Relaxed crystal structures

Na2NiPdF6 (R3), relaxed in r2SCAN+U:
{"group": "R3", "cell": {"a": 5.547, "c": 14.229}, "sites": [["Na", "3a", 0, 0, 0.283], ["Na", "3a", 0, 0, 0.782], ["Ni", "3a", 0, 0, -0.0045], ["Pd", "3a", 0, 0, 0.4966], ["F", "9b", 0.0543, 0.3292, 0.0697], ["F", "9b", 0.6381, 0.9304, 0.5759]]}

Ag2NiPdF6 (R-3), relaxed in r2SCAN+U:
{"group": "R-3", "cell": {"a": 5.791, "c": 13.459}, "sites": [["Ag", "6c", 0, 0, 0.2505], ["Ni", "3a", 0, 0, 0], ["Pd", "3b", 0, 0, 0.5], ["F", "18f", 0.0204, 0.4193, 0.7491]]}

LiCuNiF6 (R3), relaxed in r2SCAN+U:
{"group": "R3", "cell": {"a": 4.973, "c": 13.565}, "sites": [["Li", "3a", 0, 0, 0.295], ["Cu", "3a", 0, 0, -0.0085], ["Ni", "3a", 0, 0, 0.4945], ["F", "9b", 0.0525, 0.3395, 0.0677], ["F", "9b", 0.6571, 0.9693, 0.5764]]}

NaCuNiF6 (P312), relaxed in r2SCAN+U:
{"group": "P312", "cell": {"a": 5.111, "c": 4.878}, "sites": [["Na", "1a", 0, 0, 0], ["Ni", "1d", "1/3", "2/3", 0.5], ["Cu", "1f", "2/3", "1/3", 0.5], ["F", "6l", 0.3674, 0.0156, 0.2845]]}

NaCuNiF6 (P42nm), relaxed in r2SCAN+U:
{"group": "P4_2nm", "cell": {"a": 4.736, "c": 9.228}, "sites": [["Na", "2a", 0, 0, 0], ["Cu", "2a", 0, 0, 0.3327], ["Ni", "2a", 0, 0, 0.6702], ["F", "4c", 0.1779, 0.1779, 0.4944], ["F", "4c", 0.2035, 0.2035, 0.188], ["F", "4c", 0.2158, 0.2158, 0.8195]]}
